Relaxed structures from a DFT study of interstitial O near the interface of amorphous Al2O3 on amorphous InGaZnO4

They can include metastable forms and reference structures, such as a clean host or a free molecule. Learned potentials proposed many of the starting structures, and made any amorphous part.

A periodic cell (Al52Ga20In20O159Zn20), relaxed in r2SCAN:
271
Lattice="11 0 0 0 11 0 0 0 25.6374" pbc="T T T"
O 7.603 9.484 0.234
Ga 8.301 3.743 0.334
O 0.298 9.921 0.255
In 2.583 3.946 0.507
O 5.724 7.177 0.65
Zn 6.939 0.246 0.682
Zn 3.586 0.531 0.699
Ga 5.709 5.293 1.091
O 8.988 5.321 1.086
In 3.597 7.511 1.09
O 1.41 7.716 1.129
In 9.435 9.094 1.09
O 5.887 3.222 1.185
In 10.968 6.139 1.166
O 3.854 5.385 1.316
O 3.104 2.2 1.635
O 9.081 2.65 1.623
O 3.371 9.786 1.581
Zn 10.983 2.886 1.664
O 0.415 0.967 1.768
Zn 1.498 9.637 1.855
O 0.945 4.461 2.167
O 5.79 0.281 2.301
O 9.678 7.518 2.533
O 8.833 10.565 2.538
Ga 5.823 2.095 2.58
O 6.419 5.547 2.869
Zn 8.469 5.79 2.954
Ga 10.409 0.291 3.146
O 4.35 7.693 3.091
Ga 2.872 2.011 3.433
Zn 8.869 2.831 3.541
O 0.436 9.705 3.5
In 4.33 9.876 3.471
O 1.108 6.701 3.681
O 7.177 2.03 3.834
O 4.622 2.666 3.891
Zn 5.02 4.683 3.993
Ga 1.358 4.855 3.961
Ga 10.779 7.946 3.967
O 2.933 0.334 4.123
O 9.355 4.527 4.245
In 7.472 10.915 4.245
O 1.64 2.981 4.338
Zn 2.927 7.101 4.283
In 6.086 7.328 4.304
O 6.091 9.398 4.441
O 10.102 1.438 4.543
O 3.224 5.163 4.554
O 7.973 6.901 5.017
Zn 1.645 10.16 5.028
O 3.014 8.822 5.123
Ga 5.726 2.395 5.522
O 6.195 4.2 5.529
Zn 0.116 2.893 5.639
O 8.822 10.087 5.636
O 10.704 8.091 5.757
O 0.843 4.872 5.866
O 6.641 0.905 6.016
In 8.296 4.982 5.96
O 5.075 6.793 6.101
In 2.783 4.024 6.359
O 4.125 2.309 6.558
In 9.829 0.506 6.732
Zn 0.319 6.501 6.729
In 8.737 8.224 6.667
O 0.899 10.719 6.732
In 3.933 8.283 6.935
Zn 2.741 0.891 7.073
O 9.71 2.619 7.056
O 1.484 2.51 7.157
O 4.175 10.381 7.317
Zn 5.646 5.368 7.367
O 9.44 6.244 7.37
O 1.803 7.617 7.586
In 6.391 10.817 7.742
O 7.427 4.437 7.788
O 7.014 8.782 7.784
Ga 0.854 9.22 7.851
O 3.975 4.493 8.019
O 8.432 0.405 8.36
In 8.046 2.566 8.52
Ga 4.357 2.699 8.53
O 10.142 8.904 8.455
O 6.03 1.907 8.63
In 0.23 3.077 8.759
Zn 8.518 5.54 9.012
O 4.196 8.3 9.041
O 3.291 1.161 9.074
Ga 3.864 10.192 9.223
O 5.92 6.071 9.26
O 1.947 9.73 9.329
O 10.914 1.089 9.377
O 9.443 3.854 9.628
Zn 2.261 7.563 9.566
In 6.305 8.124 9.641
O 5.653 10.432 9.84
Zn 1.609 0.52 10
O 1.629 3.951 10.002
Ga 9.978 7.939 10.053
O 8.325 7.083 10.19
Ga 4.668 5.258 10.308
In 9.346 0.207 10.38
O 4.475 3.387 10.388
O 0.478 6.964 10.397
Zn 5.98 1.358 10.546
O 7.921 1.734 10.635
O 3.183 6.371 10.762
Ga 2.795 3.036 11.167
O 9.788 9.387 11.247
O 2.113 1.405 11.606
In 1.165 5.374 11.628
In 9.136 3.071 11.664
O 5.965 8.363 11.8
O 3.447 9.327 11.797
Ga 4.266 7.479 11.947
O 5.387 5.847 12.012
Zn 7.425 6.413 11.95
O 5.2 1.127 12.261
O 10.96 3.661 12.285
Zn 5.191 10.188 12.291
O 8.08 4.671 12.421
O 10.045 1.027 12.459
O 2.734 4.192 12.581
Ga 0.853 1.247 12.901
Ga 9.838 8.955 13.044
O 8.356 7.777 13.174
Ga 2.31 9.089 13.248
Zn 4.297 4.864 13.39
O 0.544 8.274 13.435
O 3.248 7.327 13.466
Ga 5.898 2.013 13.657
O 7.759 2.202 13.695
O 0.471 5.634 13.665
O 1.483 10.737 13.779
O 5.825 3.817 14.029
Al 7.699 4.072 14.03
Al 0.031 3.982 14.08
Ga 6.95 8.422 14.142
O 6.283 10.118 14.074
O 0.76 2.349 14.339
O 9.521 10.025 14.514
In 9.3 1.151 14.714
Al 0.571 7.001 14.69
O 9.382 3.748 14.84
O 7.419 5.579 15.009
O 3.054 9.225 15.073
O 5.603 7.54 15.236
O 4.056 5.648 15.323
Al 3.608 7.492 15.273
O 5.301 1.437 15.356
Al 1.866 10.45 15.505
Al 6.177 10.928 15.65
O 1.937 6.768 15.741
O 10.123 7.307 15.668
O 3.028 3.349 15.792
Al 5.768 5.657 15.775
O 7.912 8.28 15.924
O 0.652 4.229 15.989
Al 2.421 5.021 16.046
Al 8.563 6.502 16.036
Al 9.763 9.082 16.018
Al 1.366 2.471 16.057
O 7.818 0.362 16.164
O 2.206 0.945 16.292
Al 4.58 2.754 16.381
O 0.475 9.671 16.368
O 10.505 1.863 16.532
Al 9.784 3.564 16.666
O 5.713 4.114 16.782
O 5.507 9.754 16.775
Al 6.398 8.177 16.913
O 8.052 2.824 17.245
O 8.937 5.151 17.161
O 6.728 6.381 17.327
O 3.961 7.665 17.303
Al 7.269 4.348 17.608
Al 7.9 1.149 17.746
O 9.187 9.25 17.743
O 2.502 5.196 17.825
O 2.782 10.195 17.782
O 4.299 1.931 17.909
Al 4.208 9.309 17.87
O 1.549 2.579 18.038
Al 1.093 9.627 18.041
Al 2.649 1.059 18.135
Al 2.718 6.864 18.313
O 10.335 3.537 18.486
O 1.346 7.959 18.533
O 6.491 0.518 18.63
Al 10.888 1.806 18.612
Al 1.183 4.28 18.67
O 6.691 8.47 18.681
O 0.855 0.214 18.83
O 9.295 0.914 18.812
O 10.261 9.177 18.756
O 0.16 5.728 18.937
Al 7.227 6.788 19.141
Al 9.472 5.042 19.211
O 7.495 4.77 19.32
O 8.983 6.86 19.284
Al 10.746 7.389 19.321
Al 5.13 1.521 19.459
O 4.558 9.348 19.655
Al 9.441 10.462 19.749
Al 6.378 9.961 19.784
O 3.334 0.92 19.898
O 3.442 6.741 19.933
O 5.95 6.385 20.325
O 0.465 1.939 20.435
O 6.012 2.809 20.439
O 1.916 4.225 20.354
O 7.97 10.17 20.533
Al 0.995 0.226 20.725
Al 4.845 7.76 20.741
Al 6.164 4.628 20.791
O 5.57 0.36 20.868
O 9.773 4.729 20.949
O 2.071 9.768 20.854
Al 3.763 10.499 20.947
O 0.126 7.492 21.032
Al 2.964 5.477 21.064
O 10.445 10.433 21.129
Al 1.319 2.993 21.496
O 6.211 8.756 21.458
O 4.397 4.58 21.631
Al 6.605 1.661 21.822
Al 0.07 5.779 21.843
Al 1.688 8.185 21.802
O 3.62 8.229 22.016
O 1.837 6.274 22.164
Al 7.583 9.599 22.164
O 8.28 2.334 22.253
O 7.204 4.863 22.299
Al 8.883 4.193 22.398
O 1.03 0.504 22.54
O 2.716 2.474 22.523
O 0.44 3.975 22.642
O 3.878 10.934 22.761
Al 4.164 3.393 22.931
Al 10.629 10.269 22.908
O 6.979 0.097 23.003
O 9.072 9.084 22.999
O 5.631 2.42 23.123
O 9.799 5.948 23.106
Al 2.495 0.872 23.332
O 0.788 8.882 23.29
O 5.04 6.424 23.592
Al 4.166 7.896 23.644
Al 6.598 5.758 23.719
Al 5.354 10.822 23.75
Al 9.294 7.472 23.782
Al 8.728 1.735 23.883
O 10.02 0.54 24.201
O 9.325 3.542 24.206
O 7.593 7.17 24.197
Al 0.111 3.934 24.344
O 5.384 9.116 24.253
O 4.081 3.489 24.697
O 2.847 8.042 24.766
O 2.169 0.539 24.987
Al 5.733 2.653 25.026
Al 1.066 8.402 25.029
O 6.709 4.599 25.095
O 5.204 0.821 25.215
O 7.517 1.946 25.18
O 1.013 5.154 25.207
O 10.284 7.677 25.24
Al 6.584 8.226 25.219
O 0.593 2.579 25.361
Al 0.467 0.75 25.538

A periodic cell (Al52Ga20In20O159Zn20, charge -1, net moment 1 μB), relaxed in r2SCAN:
271
Lattice="11 0 0 0 11 0 0 0 25.6374" pbc="T T T"
O 7.604 9.498 0.239
O 0.31 9.924 0.243
Ga 8.306 3.745 0.304
In 2.595 3.941 0.497
Zn 6.904 0.256 0.626
O 5.732 7.184 0.649
Zn 3.676 0.514 0.715
Ga 5.713 5.296 1.087
O 8.99 5.323 1.062
In 3.601 7.515 1.088
O 1.407 7.712 1.128
In 9.436 9.1 1.098
O 5.913 3.236 1.176
In 10.969 6.141 1.176
O 3.857 5.389 1.315
O 3.119 2.208 1.619
O 9.075 2.649 1.592
Zn 10.974 2.873 1.648
O 3.375 9.742 1.56
O 0.437 0.963 1.745
Zn 1.507 9.644 1.841
O 5.606 0.325 2.125
O 0.923 4.444 2.181
O 9.685 7.51 2.538
Ga 5.8 2.086 2.557
O 8.854 10.523 2.597
O 6.412 5.556 2.875
Zn 8.456 5.784 2.917
Ga 10.434 0.296 3.126
O 4.371 7.699 3.102
Ga 2.878 1.994 3.409
In 4.388 9.888 3.424
Zn 8.823 2.818 3.503
O 0.457 9.7 3.5
O 1.121 6.687 3.688
O 7.147 1.94 3.812
O 4.619 2.659 3.885
Zn 5.012 4.686 4.006
Ga 1.338 4.828 3.965
Ga 10.799 7.94 3.965
O 2.952 0.305 4.07
O 9.275 4.523 4.216
Zn 2.942 7.092 4.289
In 6.106 7.359 4.299
O 6.188 9.447 4.349
O 10.057 1.485 4.444
O 1.664 2.941 4.357
In 7.631 10.934 4.416
O 3.204 5.149 4.555
O 7.978 6.932 5.035
Zn 1.686 10.144 5.006
O 3.059 8.81 5.141
Ga 5.703 2.346 5.518
O 6.175 4.153 5.526
Zn 0.063 2.756 5.628
O 0.775 4.788 5.835
O 10.727 8.057 5.759
O 8.941 10.133 5.816
In 8.253 4.991 5.937
O 6.662 0.909 6.097
O 5.109 6.767 6.092
In 2.731 3.918 6.301
O 4.093 2.216 6.535
Zn 0.307 6.428 6.694
In 8.749 8.207 6.688
O 0.986 10.644 6.75
In 3.967 8.247 6.945
In 9.932 0.376 7.144
Zn 2.732 0.81 7.104
O 9.684 2.498 7.11
O 1.431 2.437 7.152
Zn 5.596 5.296 7.369
O 9.435 6.222 7.357
O 4.187 10.333 7.39
O 1.824 7.506 7.566
O 7.421 4.424 7.767
O 6.976 8.763 7.759
Ga 0.901 9.103 7.805
In 6.331 10.812 7.833
O 3.909 4.425 7.947
O 10.167 8.909 8.421
O 8.324 0.343 8.527
In 7.985 2.543 8.517
Ga 4.291 2.659 8.514
O 5.974 1.901 8.668
In 0.2 3.043 8.759
Zn 8.516 5.524 9
O 4.187 8.23 9.043
O 3.225 1.131 9.08
O 10.826 0.975 9.269
O 5.871 5.954 9.275
O 1.929 9.653 9.326
Ga 3.836 10.114 9.316
O 9.416 3.839 9.604
Zn 2.25 7.484 9.555
In 6.3 8.01 9.578
O 5.587 10.447 9.941
Zn 1.536 0.451 9.952
O 1.578 3.91 10.015
Ga 9.966 7.95 10.042
O 8.326 7.074 10.151
O 4.418 3.341 10.37
Ga 4.655 5.197 10.399
O 0.451 6.946 10.382
In 9.264 0.246 10.507
Zn 5.892 1.457 10.636
O 7.857 1.807 10.672
O 3.143 6.316 10.781
Ga 2.753 2.981 11.165
O 9.753 9.378 11.253
O 1.998 1.369 11.548
In 1.167 5.375 11.647
In 9.019 3.209 11.65
O 5.961 8.171 11.653
O 3.462 9.316 11.758
Zn 7.308 6.521 12.035
Ga 4.243 7.421 11.965
O 5.279 5.738 12.107
Zn 5.241 10.167 12.187
O 5.074 1.18 12.318
O 10.849 3.75 12.277
O 10.066 1.032 12.424
O 7.915 4.737 12.439
O 2.693 4.122 12.588
Ga 0.866 1.231 12.945
Ga 9.813 8.902 13.05
O 8.31 7.792 13.259
Ga 2.339 9.131 13.255
O 0.547 8.296 13.409
Zn 4.295 4.66 13.46
O 3.221 7.374 13.472
O 7.738 2.219 13.604
O 0.514 5.655 13.713
Ga 5.926 1.718 13.823
O 6.392 10.263 13.754
O 1.501 10.757 13.829
Al 7.572 4.067 14.045
Al 10.95 4.027 14.062
O 5.76 3.619 14.169
Ga 6.981 8.656 14.24
O 0.707 2.399 14.33
In 9.229 1.097 14.484
O 9.497 10.018 14.483
Al 0.561 7.066 14.704
O 9.313 3.864 14.801
O 7.338 5.588 15.027
O 3.048 9.244 15.089
O 5.604 7.622 15.246
O 4.061 5.681 15.324
Al 3.623 7.531 15.267
O 5.243 1.44 15.566
Al 1.869 10.445 15.584
O 1.928 6.807 15.743
O 10.11 7.385 15.678
O 2.979 3.416 15.753
Al 5.748 5.751 15.86
O 7.712 0.571 16.016
Al 1.369 2.531 16.03
O 0.57 4.216 16.03
Al 2.402 5.089 16.026
Al 8.554 6.532 15.97
O 7.923 8.307 15.994
Al 9.708 9.205 16.08
O 2.13 0.998 16.302
O 10.217 1.806 16.408
Al 4.548 2.884 16.376
O 0.461 9.678 16.39
Al 6.093 0.338 16.649
Al 9.751 3.641 16.619
O 5.418 9.738 16.764
O 5.689 4.187 16.857
Al 6.375 8.225 16.92
O 8.098 2.859 17.236
O 8.912 5.218 17.153
O 3.96 7.657 17.3
O 8.954 10.329 17.289
Al 8.743 1.183 17.367
O 6.674 6.444 17.361
Al 7.279 4.333 17.63
O 2.719 10.229 17.745
O 2.498 5.218 17.803
O 4.209 2.051 17.909
Al 4.12 9.301 17.87
O 1.492 2.622 18.049
Al 2.591 1.087 18.143
Al 0.989 9.642 18.114
Al 2.73 6.875 18.322
O 6.253 0.479 18.441
O 10.344 3.594 18.486
Al 1.158 4.366 18.643
O 1.419 7.987 18.562
O 6.737 8.535 18.669
O 10.333 9.176 18.8
O 0.886 0.296 18.895
Al 10.966 1.939 18.908
O 0.147 5.809 18.915
O 9.393 1.111 19.015
Al 7.23 6.839 19.129
Al 9.473 5.114 19.215
O 7.509 4.8 19.327
O 8.97 6.902 19.32
Al 10.743 7.497 19.327
Al 5.091 1.576 19.424
O 4.541 9.355 19.642
Al 6.369 10.021 19.707
Al 9.483 10.457 19.657
O 3.349 0.938 19.884
O 3.485 6.753 19.924
O 1.926 4.284 20.338
O 5.975 6.43 20.333
O 6.005 2.852 20.398
O 7.971 10.232 20.435
O 0.545 1.981 20.594
Al 4.865 7.798 20.738
Al 0.985 0.222 20.796
O 5.615 0.414 20.808
Al 6.185 4.666 20.765
O 9.811 4.743 20.948
O 2.074 9.782 20.867
Al 3.767 10.515 20.919
Al 2.99 5.522 21.062
O 0.139 7.497 21.052
O 10.398 10.509 21.154
O 6.215 8.814 21.448
Al 1.412 3.088 21.546
O 4.409 4.608 21.626
Al 6.629 1.705 21.765
Al 0.089 5.811 21.848
Al 1.692 8.197 21.805
O 3.633 8.243 22.014
Al 7.625 9.652 22.071
O 8.296 2.375 22.225
O 1.868 6.302 22.173
O 7.216 4.894 22.283
Al 8.891 4.22 22.383
O 2.759 2.48 22.546
O 1.065 0.451 22.606
O 0.507 4.046 22.669
O 3.916 10.95 22.718
Al 4.202 3.423 22.926
Al 10.617 10.267 22.912
O 7.022 0.131 22.957
O 9.063 9.093 22.975
O 5.67 2.467 23.086
O 9.802 5.963 23.105
Al 2.54 0.865 23.349
O 0.772 8.865 23.295
O 5.05 6.441 23.598
Al 4.171 7.91 23.641
Al 6.609 5.776 23.708
Al 5.398 10.824 23.689
Al 8.731 1.736 23.846
Al 9.295 7.491 23.771
O 10.019 0.548 24.2
O 9.345 3.55 24.185
O 7.601 7.178 24.204
O 5.39 9.133 24.249
Al 0.12 3.952 24.351
O 4.111 3.518 24.689
O 2.848 8.042 24.762
O 2.225 0.548 25.012
Al 5.758 2.675 24.994
Al 1.064 8.398 25.027
O 5.22 0.848 25.127
O 6.718 4.607 25.077
O 7.528 1.962 25.151
O 1.022 5.162 25.231
O 10.272 7.689 25.245
Al 6.589 8.237 25.211
O 0.616 2.584 25.345
Al 0.503 0.751 25.515

A periodic cell (Al52Ga20In20O159Zn20, charge -2), relaxed in r2SCAN:
271
Lattice="11 0 0 0 11 0 0 0 25.6374" pbc="T T T"
O 7.623 9.473 0.243
O 0.335 9.91 0.247
Ga 8.35 3.73 0.281
In 2.621 3.929 0.468
Zn 6.909 0.227 0.633
Zn 3.667 0.511 0.7
O 5.77 7.165 0.658
Ga 5.735 5.274 1.079
O 9.018 5.316 1.051
In 3.638 7.506 1.078
O 1.447 7.701 1.129
In 9.463 9.095 1.083
O 5.896 3.222 1.17
In -0.001 6.132 1.159
O 3.878 5.377 1.302
O 3.118 2.199 1.615
O 9.111 2.653 1.589
Zn 0.011 2.869 1.626
O 3.391 9.749 1.564
O 0.45 0.956 1.734
Zn 1.525 9.629 1.846
O 5.648 0.31 2.16
O 0.944 4.446 2.173
O 9.691 7.507 2.528
Ga 5.825 2.082 2.558
O 8.87 10.525 2.581
O 6.432 5.542 2.869
Zn 8.475 5.774 2.902
Ga 10.445 0.303 3.119
O 4.388 7.696 3.09
Ga 2.884 2.004 3.409
In 4.386 9.891 3.434
Zn 8.861 2.83 3.497
O 0.459 9.7 3.493
O 1.118 6.694 3.682
O 7.189 1.959 3.784
O 4.632 2.661 3.878
Zn 5.022 4.689 3.996
Ga 1.343 4.836 3.956
Ga 10.793 7.943 3.959
O 2.951 0.317 4.079
O 9.297 4.535 4.224
Zn 2.947 7.091 4.257
In 6.118 7.355 4.291
O 1.667 2.955 4.357
O 6.186 9.439 4.356
In 7.618 10.941 4.367
O 10.086 1.484 4.454
O 3.211 5.152 4.537
O 7.98 6.933 5.046
Zn 1.674 10.153 5.008
O 3.039 8.81 5.104
Ga 5.675 2.376 5.532
O 6.182 4.168 5.526
Zn 0.069 2.795 5.629
O 10.706 8.077 5.749
O 0.784 4.827 5.83
O 8.904 10.159 5.811
O 6.623 0.914 6.033
In 8.274 4.998 5.95
O 5.082 6.779 6.065
In 2.728 3.965 6.311
O 4.07 2.266 6.536
Zn 0.304 6.464 6.702
In 8.744 8.226 6.695
O 0.958 10.676 6.738
In 3.936 8.257 6.918
In 9.913 0.433 7.1
Zn 2.709 0.862 7.072
O 9.669 2.56 7.095
O 1.419 2.485 7.163
O 4.155 10.363 7.296
Zn 5.602 5.342 7.363
O 9.441 6.242 7.373
O 1.792 7.56 7.571
O 6.965 8.767 7.739
In 6.351 10.814 7.75
O 7.417 4.471 7.779
Ga 0.871 9.16 7.836
O 3.911 4.471 7.95
O 8.324 0.388 8.496
In 7.987 2.592 8.534
Ga 4.277 2.708 8.543
O 10.144 8.937 8.454
O 5.966 1.95 8.613
In 0.183 3.093 8.777
Zn 8.508 5.572 9.028
O 4.152 8.284 9.007
O 3.23 1.148 9.052
O 5.853 6.035 9.244
Ga 3.823 10.176 9.203
O 10.84 1.016 9.258
O 1.92 9.716 9.327
O 9.402 3.878 9.633
Zn 2.22 7.532 9.564
In 6.26 8.093 9.595
O 5.598 10.447 9.794
Zn 1.553 0.514 9.984
O 1.531 4 10.027
Ga 9.937 8.01 10.103
O 8.291 7.137 10.166
O 4.359 3.41 10.381
Ga 4.627 5.269 10.36
O 0.429 7.012 10.429
In 9.291 0.286 10.505
Zn 5.942 1.346 10.509
O 7.862 1.831 10.639
O 3.126 6.369 10.756
Ga 2.685 3.094 11.202
O 9.745 9.434 11.311
O 1.985 1.446 11.574
In 9.033 3.188 11.709
In 1.078 5.448 11.728
O 5.881 8.351 11.666
O 3.374 9.324 11.827
O 5.311 5.865 12.029
Zn 7.319 6.574 12.033
Ga 4.195 7.488 11.964
O 5.125 1.135 12.186
O 10.883 3.72 12.316
Zn 5.126 10.174 12.293
O 10.014 1.06 12.443
O 8.061 4.846 12.45
O 2.658 4.249 12.614
Ga 0.817 1.219 12.957
O 8.223 7.93 13.231
Ga 9.735 9.029 13.153
Ga 2.221 9.056 13.281
O 3.093 7.268 13.426
Ga 5.816 2.132 13.519
O 7.69 2.312 13.504
Zn 4.214 4.957 13.476
O 0.426 8.303 13.526
O 0.273 5.691 13.746
O 1.466 10.731 13.822
O 5.785 3.899 13.951
Al 7.628 4.182 14.034
O 6.16 10.133 14.017
Al 10.962 3.996 14.131
O 0.734 2.372 14.342
Ga 6.842 8.445 14.339
O 9.485 10.145 14.609
In 9.162 1.274 14.685
Al 0.418 7.044 14.816
O 9.306 3.649 14.855
O 5.457 7.429 14.936
O 5.051 1.537 15.14
O 7.42 5.632 15.069
O 3.045 9.203 15.052
Al 3.575 7.46 15.249
O 4.005 5.626 15.39
Al 5.951 0.088 15.484
Al 1.879 10.422 15.572
O 1.868 6.757 15.728
O 2.961 3.363 15.79
Al 5.75 5.825 15.879
O 10.024 7.437 15.863
O 7.521 0.692 15.961
O 0.592 4.219 15.999
O 7.811 8.331 16.006
Al 1.335 2.455 16.079
Al 2.363 5.028 16.06
Al 8.438 6.563 16.236
Al 9.755 9.283 16.186
O 2.214 0.944 16.293
Al 4.542 2.814 16.335
O 0.499 9.685 16.442
O 10.482 1.836 16.553
Al 9.771 3.53 16.726
O 5.719 4.121 16.744
O 5.571 9.895 16.745
O 8.995 5.121 17.19
O 3.973 7.612 17.234
O 8.1 2.798 17.339
Al 7.19 9.361 17.292
O 6.827 6.281 17.376
O 8.741 10.16 17.463
Al 7.277 4.336 17.612
Al 8.086 1.03 17.698
O 4.375 1.885 17.83
O 2.509 5.175 17.831
Al 4.299 9.23 17.793
O 2.847 10.138 17.752
O 1.586 2.576 18.047
Al 2.684 1.014 18.115
Al 1.106 9.563 18.15
Al 2.813 6.826 18.311
O 10.407 3.547 18.525
O 6.603 0.416 18.632
O 1.494 7.897 18.582
Al 10.944 1.816 18.693
Al 1.201 4.281 18.693
O 0.966 0.238 18.845
O 6.826 8.56 18.782
O 10.471 9.108 18.86
O 9.37 1.019 18.988
O 0.202 5.738 19.016
Al 7.253 6.807 19.075
Al 9.503 5.058 19.202
O 9.006 6.865 19.24
Al 10.808 7.439 19.336
Al 5.218 1.488 19.382
O 7.532 4.737 19.35
O 4.625 9.319 19.645
Al 9.508 10.364 19.613
O 3.455 0.899 19.845
O 3.565 6.697 19.922
Al 6.427 9.98 19.922
O 6.048 6.43 20.343
O 6.044 2.805 20.398
O 1.999 4.21 20.358
O 0.554 1.938 20.482
O 8.063 10.146 20.553
Al 0.984 0.205 20.735
Al 6.247 4.64 20.747
Al 4.902 7.762 20.744
O 5.651 0.38 20.884
O 2.098 9.764 20.852
Al 3.783 10.48 20.898
O 9.8 4.732 20.961
Al 3.034 5.47 21.054
O 0.142 7.467 21.085
O 10.435 10.463 21.137
Al 1.411 2.995 21.504
O 6.239 8.809 21.531
O 4.472 4.587 21.632
Al 6.662 1.692 21.764
Al 0.115 5.763 21.824
Al 1.711 8.166 21.79
O 3.654 8.213 22.005
O 1.9 6.26 22.149
O 8.319 2.338 22.232
Al 7.692 9.605 22.169
O 7.247 4.854 22.297
Al 8.915 4.163 22.383
O 2.789 2.441 22.522
O 1.079 0.465 22.565
O 0.518 3.972 22.638
O 3.931 10.903 22.722
Al 4.229 3.38 22.899
Al 10.668 10.249 22.883
O 7.093 0.108 23.032
O 9.136 9.054 23.036
O 5.695 2.417 23.096
O 9.875 5.907 23.146
Al 2.557 0.835 23.323
O 0.835 8.864 23.296
O 5.095 6.446 23.614
Al 4.204 7.908 23.631
Al 6.641 5.75 23.704
Al 5.423 10.814 23.686
Al 8.719 1.664 23.845
Al 9.353 7.438 23.787
O 10.049 0.521 24.2
O 9.361 3.508 24.19
O 7.645 7.151 24.202
Al 0.137 3.937 24.322
O 5.419 9.123 24.263
O 4.134 3.499 24.667
O 2.888 8.031 24.764
O 2.231 0.527 24.988
Al 5.773 2.651 24.997
Al 1.106 8.393 25.024
O 5.23 0.824 25.141
O 6.745 4.588 25.081
O 7.542 1.939 25.171
O 1.048 5.141 25.212
Al 6.617 8.207 25.204
O 0.643 2.575 25.334
O 10.323 7.665 25.256
Al 0.514 0.74 25.499
